Relaxed structures from a DFT study of CHCO adsorbed on Pt(111)

They can include metastable forms and reference structures, such as a clean host or a free molecule. Learned potentials proposed many of the starting structures, and made any amorphous part.

A slab (C2HOPt76), relaxed in rev-vdW-DF2 with the first 38 atoms held:
80
Lattice="12.1874 0 0 -6.0937 10.5546 0 0 0 22.5" pbc="T T F"
Pt 0 0 6
Pt 4.811 0.555 6
Pt 9.622 1.111 6
Pt 2.245 1.667 6
Pt 7.056 2.222 6
Pt -0.321 2.777 6
Pt 4.49 3.333 6
Pt 9.301 3.889 6
Pt 1.924 4.444 6
Pt 6.735 5 6
Pt -0.641 5.555 6
Pt 4.169 6.111 6
Pt -3.207 6.666 6
Pt 1.604 7.222 6
Pt 6.414 7.777 6
Pt -0.962 8.333 6
Pt 3.849 8.888 6
Pt -3.528 9.444 6
Pt 1.283 9.999 6
Pt 3.207 0.37 8.283
Pt 8.018 0.926 8.283
Pt 0.641 1.481 8.283
Pt 5.452 2.037 8.283
Pt 10.263 2.592 8.283
Pt 2.886 3.148 8.283
Pt 7.697 3.703 8.283
Pt 0.321 4.259 8.283
Pt 5.132 4.814 8.283
Pt -2.245 5.37 8.283
Pt 2.566 5.925 8.283
Pt 7.377 6.481 8.283
Pt 0 7.036 8.283
Pt 4.811 7.592 8.283
Pt -2.566 8.147 8.283
Pt 2.245 8.703 8.283
Pt -5.132 9.258 8.283
Pt -0.321 9.814 8.283
Pt 4.49 10.369 8.283
Pt 6.41 0.751 10.538
Pt 11.229 1.308 10.539
Pt 8.644 2.419 10.539
Pt -1.275 4.076 10.539
Pt 8.339 5.188 10.531
Pt 5.782 6.305 10.533
Pt -1.58 6.844 10.537
Pt 3.211 7.416 10.534
Pt -4.155 7.973 10.533
Pt 0.651 8.513 10.535
Pt 5.463 9.089 10.535
Pt -1.913 9.633 10.54
Pt 2.886 10.196 10.534
Pt 1.621 0.212 10.556
Pt 3.845 1.862 10.58
Pt 1.298 2.963 10.58
Pt 6.058 3.524 10.585
Pt 3.53 4.628 10.568
Pt 0.994 5.712 10.584
Pt 0.002 0.02 12.832
Pt 4.841 0.559 12.831
Pt 9.621 1.142 12.826
Pt 7.058 2.255 12.841
Pt -0.336 2.804 12.831
Pt 9.312 3.921 12.831
Pt 6.775 5.044 12.836
Pt -0.613 5.577 12.842
Pt 4.213 6.205 12.809
Pt -3.179 6.687 12.824
Pt 1.619 7.279 12.839
Pt 6.442 7.813 12.827
Pt -0.944 8.347 12.834
Pt 3.859 8.938 12.829
Pt -3.507 9.446 12.83
Pt 1.296 10.033 12.83
Pt 2.225 1.609 12.955
Pt 4.53 3.398 12.966
Pt 1.947 4.518 12.965
C 3.129 3.704 14.44
C 2.559 2.405 14.799
H 3.42 4.369 15.267
O 2.312 1.859 15.834

A slab (C2HOPt76), relaxed in rev-vdW-DF2 with the first 38 atoms held:
80
Lattice="12.1874 0 0 -6.0937 10.5546 0 0 0 22.5" pbc="T T F"
Pt 0 0 6
Pt 4.811 0.555 6
Pt 9.622 1.111 6
Pt 2.245 1.667 6
Pt 7.056 2.222 6
Pt -0.321 2.777 6
Pt 4.49 3.333 6
Pt 9.301 3.889 6
Pt 1.924 4.444 6
Pt 6.735 5 6
Pt -0.641 5.555 6
Pt 4.169 6.111 6
Pt -3.207 6.666 6
Pt 1.604 7.222 6
Pt 6.414 7.777 6
Pt -0.962 8.333 6
Pt 3.849 8.888 6
Pt -3.528 9.444 6
Pt 1.283 9.999 6
Pt 3.207 0.37 8.283
Pt 8.018 0.926 8.283
Pt 0.641 1.481 8.283
Pt 5.452 2.037 8.283
Pt 10.263 2.592 8.283
Pt 2.886 3.148 8.283
Pt 7.697 3.703 8.283
Pt 0.321 4.259 8.283
Pt 5.132 4.814 8.283
Pt -2.245 5.37 8.283
Pt 2.566 5.925 8.283
Pt 7.377 6.481 8.283
Pt 0 7.036 8.283
Pt 4.811 7.592 8.283
Pt -2.566 8.147 8.283
Pt 2.245 8.703 8.283
Pt -5.132 9.258 8.283
Pt -0.321 9.814 8.283
Pt 4.49 10.369 8.283
Pt 1.609 0.174 10.537
Pt 6.412 0.731 10.534
Pt 11.228 1.29 10.524
Pt 3.845 1.843 10.541
Pt 8.657 2.404 10.539
Pt 6.078 3.513 10.54
Pt 8.337 5.175 10.542
Pt 5.763 6.286 10.531
Pt -4.157 7.944 10.538
Pt 5.453 9.061 10.534
Pt -1.916 9.609 10.533
Pt 2.885 10.176 10.541
Pt 1.29 2.967 10.564
Pt -1.277 4.078 10.563
Pt 3.5 4.62 10.577
Pt 0.965 5.737 10.576
Pt -1.586 6.818 10.578
Pt 3.193 7.398 10.561
Pt 0.649 8.498 10.562
Pt 4.809 0.56 12.831
Pt 9.617 1.106 12.829
Pt 2.249 1.637 12.837
Pt 7.046 2.224 12.828
Pt -0.341 2.717 12.808
Pt 4.482 3.332 12.841
Pt 9.284 3.874 12.837
Pt 6.742 4.994 12.832
Pt 4.205 6.112 12.829
Pt -3.196 6.658 12.843
Pt 6.429 7.772 12.826
Pt -0.974 8.354 12.833
Pt 3.874 8.898 12.835
Pt -3.525 9.43 12.834
Pt 1.277 10.027 12.837
Pt -6.082 10.538 12.827
Pt 1.64 7.299 12.948
Pt 1.931 4.429 12.961
Pt -0.647 5.545 12.961
C 0.732 5.195 14.443
C 1.301 6.501 14.797
H 0.443 4.531 15.271
O 1.543 7.047 15.833
